Relaxed surfaces of Co2MoAl (Fm-3m)

Miller indices refer to the conventional cell with roughly a = 5.9 Å. A slab's termination, or an adsorbate's site, needn't be the most stable one. Unless it was free, the lattice is the bulk crystal's, which may come from another functional.

A (110) slab (5 Al, 10 Co and 5 Mo atoms, net moment 10.6 μB), relaxed in r2SCAN:
20
Lattice="4.1439 0 0 0 5.8603 0 0 0 22.8678" pbc="T T F"
Al 0 2.93 7.204
Mo 0 0 7.343
Co 2.072 1.404 7.448
Co 2.072 4.457 7.448
Co 0 1.465 9.346
Mo 2.072 2.93 9.306
Co 0 4.395 9.346
Al 2.072 0 9.417
Mo 0 0 11.434
Co 2.072 1.483 11.434
Al 0 2.93 11.434
Co 2.072 4.378 11.434
Al 2.072 0 13.451
Co 0 1.465 13.522
Co 0 4.395 13.522
Mo 2.072 2.93 13.562
Co 2.072 1.404 15.42
Co 2.072 4.457 15.42
Mo 0 0 15.525
Al 0 2.93 15.664

A (111) slab (8 Al, 16 Co and 8 Mo atoms, net moment 16.7 μB), relaxed in r2SCAN:
32
Lattice="4.1439 0 0 0 7.1774 0 0 0 28.1139" pbc="T T F"
Al 0 2.35 7.475
Co 0 4.69 8.339
Co 2.072 1.232 8.366
Mo 2.072 3.591 8.881
Mo 0 0.023 8.965
Co 2.072 5.995 9.727
Co 0 2.386 9.952
Al 2.072 1.19 10.72
Al 0 4.794 10.7
Co 0 0.011 11.484
Co 2.072 3.574 11.505
Mo 2.072 5.967 12.326
Mo 0 2.408 12.383
Co 2.072 1.192 13.214
Co 0 4.788 13.223
Al 0 7.169 14.045
Al 2.072 3.597 14.069
Co 0 2.397 14.9
Co 2.072 5.978 14.891
Mo 2.072 1.18 15.731
Mo 0 4.799 15.787
Co 0 0.015 16.609
Co 2.072 3.578 16.63
Al 0 2.399 17.394
Al 2.072 5.972 17.414
Co 2.072 1.203 18.161
Co 0 4.771 18.387
Mo 2.072 3.566 19.149
Mo 0 7.175 19.233
Co 0 2.357 19.748
Co 2.072 6.076 19.774
Al 2.072 1.239 20.639

A (331) slab (16 Al, 32 Co and 16 Mo atoms, net moment 36.6 μB), relaxed in r2SCAN:
64
Lattice="8.2878 0 0 2.0719 9.0314 0 0 0 25.3356" pbc="T T F"
Al 4.143 2.805 7.468
Co 2.128 1.384 7.861
Co 6.157 1.388 7.869
Mo 4.145 0.075 8.039
Mo 2.069 8.996 8.092
Co 4.142 7.633 8.394
Co 8.291 7.609 8.381
Al 2.08 6.131 8.538
Al 6.207 6.162 8.578
Co 4.144 4.72 9.108
Co 8.284 4.729 9.133
Mo 2.067 3.375 9.211
Mo 6.219 3.381 9.213
Co 8.286 1.927 9.532
Co 4.146 1.843 9.768
Al 2.06 0.468 10.045
Al 6.226 0.461 10.042
Co 2.068 8.064 10.298
Co 6.218 8.077 10.324
Mo 4.152 6.633 10.612
Mo 8.28 6.613 10.605
Co 2.087 5.25 10.987
Co 6.204 5.238 11.019
Al 8.284 3.778 11.332
Al 4.149 3.801 11.353
Co 2.084 2.401 11.623
Co 6.204 2.4 11.631
Mo 4.149 0.945 12.034
Mo 8.283 0.969 11.973
Co 4.144 8.544 12.341
Co 8.288 8.548 12.348
Al 2.069 7.134 12.662
Al 6.219 7.126 12.674
Co 4.144 5.716 12.995
Co 8.287 5.712 12.988
Mo 2.067 4.284 13.302
Mo 6.221 4.26 13.363
Co 4.131 2.827 13.712
Co 8.3 2.829 13.705
Al 2.067 1.428 13.982
Al 6.22 1.451 14.003
Co 2.084 9.022 14.317
Co 6.201 9.01 14.349
Mo 4.136 7.627 14.723
Mo 8.296 7.647 14.731
Co 2.07 6.183 15.011
Co 6.22 6.196 15.038
Al 4.155 4.761 15.291
Al 8.277 4.768 15.294
Co 2.07 3.385 15.568
Co 6.218 3.302 15.804
Mo 8.285 1.848 16.123
Mo 4.149 1.854 16.124
Co 2.072 0.509 16.228
Co 6.219 0.5 16.203
Al 2.081 8.098 16.757
Al 6.208 8.129 16.798
Co 4.146 6.627 16.942
Co 8.284 6.651 16.955
Mo 6.219 5.265 17.244
Mo 2.071 5.154 17.297
Co 4.087 3.845 17.474
Co 8.347 3.84 17.467
Al 2.073 2.423 17.868

A (211) slab (9 Al, 18 Co and 9 Mo atoms, net moment 19.2 μB), relaxed in r2SCAN:
36
Lattice="4.1439 0 0 0 10.1504 0 0 0 24.1499" pbc="T T F"
Al 0 1.781 7.349
Mo 0 6.828 7.424
Co 0 4.255 7.52
Co 0 9.411 7.486
Mo 2.072 3.377 8.373
Co 2.072 5.97 8.443
Al 2.072 8.466 8.437
Co 2.072 0.916 8.526
Mo 0 0.008 9.612
Al 0 5.081 9.722
Co 0 7.595 9.711
Co 0 2.551 9.755
Al 2.072 1.684 10.876
Co 2.072 4.196 10.864
Mo 2.072 6.756 10.878
Co 2.072 9.293 10.874
Co 0 0.844 12.073
Mo 0 3.383 12.075
Co 0 5.923 12.077
Al 0 8.459 12.075
Mo 2.072 0.011 13.271
Co 2.072 2.571 13.286
Al 2.072 5.083 13.274
Co 2.072 7.624 13.276
Al 0 1.686 14.428
Co 0 4.216 14.395
Co 0 9.322 14.439
Mo 0 6.759 14.537
Co 2.072 5.851 15.623
Co 2.072 0.797 15.707
Al 2.072 8.451 15.713
Mo 2.072 3.39 15.777
Co 0 2.512 16.63
Co 0 7.507 16.664
Mo 0 10.089 16.726
Al 0 4.986 16.8
